Relaxed surfaces of Mg2HfO4 (P4122)

Miller indices refer to the conventional cell with roughly a = 6.1 Å, c = 8.6 Å. A slab's termination, or an adsorbate's site, needn't be the most stable one. Unless it was free, the lattice is the bulk crystal's, which may come from another functional.

A (001) slab (24 Hf, 48 Mg and 96 O atoms), relaxed in r2SCAN+rVV10 with the first 58 atoms held:
168
Lattice="8.6646 0 0 0 8.6646 0 0 0 40.841" pbc="T T F"
Mg 2.187 0 16.114
Mg 6.52 4.332 16.114
O 7.528 1.044 17.115
O 1.165 3.362 17.114
O 3.195 5.377 17.115
O 5.497 7.694 17.114
Hf 5.51 1.178 17.19
Mg 3.335 3.335 17.19
Hf 1.178 5.51 17.19
Mg 7.667 7.667 17.19
O 3.362 1.165 17.266
O 5.377 3.195 17.265
O 7.694 5.497 17.266
O 1.044 7.528 17.265
Mg 0 2.187 18.267
Mg 4.332 6.52 18.267
Hf 3.154 1.178 19.344
O 5.303 1.165 19.268
O 3.288 3.195 19.269
Mg 5.33 3.335 19.344
O 0.971 5.497 19.268
Hf 7.487 5.51 19.344
O 7.62 7.528 19.269
Mg 0.998 7.667 19.344
O 1.137 1.044 19.419
O 7.5 3.362 19.42
O 5.469 5.377 19.419
O 3.168 7.694 19.42
Mg 6.477 0 20.421
Mg 2.145 4.332 20.421
O 3.168 0.971 21.421
O 5.469 3.288 21.422
O 7.5 5.303 21.421
O 1.137 7.62 21.422
Mg 0.998 0.998 21.497
Hf 7.487 3.154 21.497
Mg 5.33 5.33 21.497
Hf 3.154 7.487 21.497
O 7.62 1.137 21.572
O 0.971 3.168 21.573
O 3.288 5.469 21.572
O 5.303 7.5 21.573
Mg 4.332 2.145 22.574
Mg 0 6.477 22.574
O 1.044 1.137 23.576
O 7.694 3.168 23.575
O 5.377 5.469 23.576
O 3.362 7.5 23.575
O 5.497 0.971 23.727
Mg 7.667 0.998 23.651
Hf 1.178 3.154 23.651
O 3.195 3.288 23.726
O 1.165 5.303 23.727
Mg 3.335 5.33 23.651
Hf 5.51 7.487 23.651
O 7.528 7.62 23.726
Mg 2.187 0 24.727
Mg 6.52 4.332 24.727
O 5.021 7.83 8.394
Mg 2.952 7.961 8.356
O 7.459 0.96 8.52
O 1.234 3.412 8.504
O 3.114 5.549 8.482
O 5.185 3.081 8.649
Mg 3.25 3.383 8.622
O 1.079 7.496 8.582
Mg 7.751 7.709 8.629
Hf 5.506 1.139 8.706
O 3.281 1.209 8.696
Hf 1.125 5.371 8.69
O 7.753 5.686 8.681
Mg 0.015 2.187 9.483
Mg 4.495 6.359 9.594
O 5.301 1.161 10.694
Hf 3.084 1.26 10.742
O 3.274 3.245 10.71
Mg 5.334 3.32 10.69
O 0.984 5.491 10.676
Hf 7.468 5.496 10.692
O 7.599 7.534 10.679
Mg 0.976 7.677 10.726
O 3.152 7.709 10.699
O 1.096 1.059 10.802
O 7.518 3.358 10.77
O 5.482 5.331 10.846
Mg 6.49 0.004 11.836
Mg 2.136 4.343 11.859
O 3.165 0.965 12.801
O 5.487 3.272 12.804
O 7.523 5.298 12.791
Hf 3.18 7.489 12.823
O 1.156 7.609 12.788
Mg 0.991 0.982 12.898
Hf 7.502 3.151 12.85
Mg 5.349 5.307 12.904
O 7.627 1.136 12.972
O 0.981 3.156 12.968
O 3.303 5.48 12.954
O 5.31 7.493 12.951
Mg 4.334 2.147 13.958
Mg 0.003 6.48 13.952
O 7.692 3.174 14.946
O 3.355 7.51 14.919
Mg 7.659 1.006 15.037
O 1.041 1.136 14.97
Hf 1.171 3.151 15.041
Mg 3.324 5.343 15.029
O 5.374 5.473 14.967
Hf 5.501 7.489 15.035
O 5.492 0.971 15.115
O 3.191 3.292 15.105
O 1.165 5.306 15.113
O 7.52 7.621 15.103
O 7.523 1.04 25.736
O 1.16 3.361 25.726
O 3.187 5.376 25.738
O 5.497 7.691 25.728
Hf 5.504 1.181 25.8
Mg 3.327 3.326 25.804
Hf 1.169 5.508 25.806
Mg 7.657 7.654 25.812
O 3.36 1.159 25.895
O 5.373 3.196 25.871
O 7.687 5.487 25.922
O 1.041 7.524 25.874
Mg 0.002 2.185 26.883
Mg 4.335 6.517 26.889
O 5.313 1.176 27.873
O 3.295 3.197 27.869
Mg 5.323 3.351 27.943
O 0.978 5.504 27.89
O 7.636 7.517 27.887
Mg 1.017 7.69 27.937
O 1.154 1.061 28.037
Hf 3.17 1.182 27.991
O 7.498 3.367 28.04
Hf 7.512 5.508 28.018
O 3.191 7.699 28.05
O 5.488 5.388 28.053
Mg 2.158 4.329 29.005
Mg 6.469 8.654 28.982
O 5.429 3.273 30.039
O 1.149 7.666 29.995
O 3.186 0.974 30.071
O 7.607 1.088 30.131
Hf 7.417 3.072 30.099
O 0.969 3.171 30.147
Mg 5.309 5.32 30.115
O 7.484 5.288 30.142
Hf 3.136 7.501 30.149
Mg 1.002 1.012 30.151
O 3.266 5.463 30.162
O 5.316 7.506 30.165
Mg 0.162 6.638 31.247
Mg 4.347 2.145 31.358
O 7.613 3.124 32.146
Hf 1.174 3.194 32.135
Mg 7.582 0.949 32.219
O 0.852 1.251 32.193
Mg 3.418 5.288 32.212
O 3.421 7.311 32.16
Hf 5.458 7.625 32.151
O 5.566 0.92 32.337
O 3.127 3.372 32.321
O 5.411 5.5 32.259
O 0.689 5.167 32.447
O 7.447 7.448 32.359
Mg 7.284 5.036 32.485
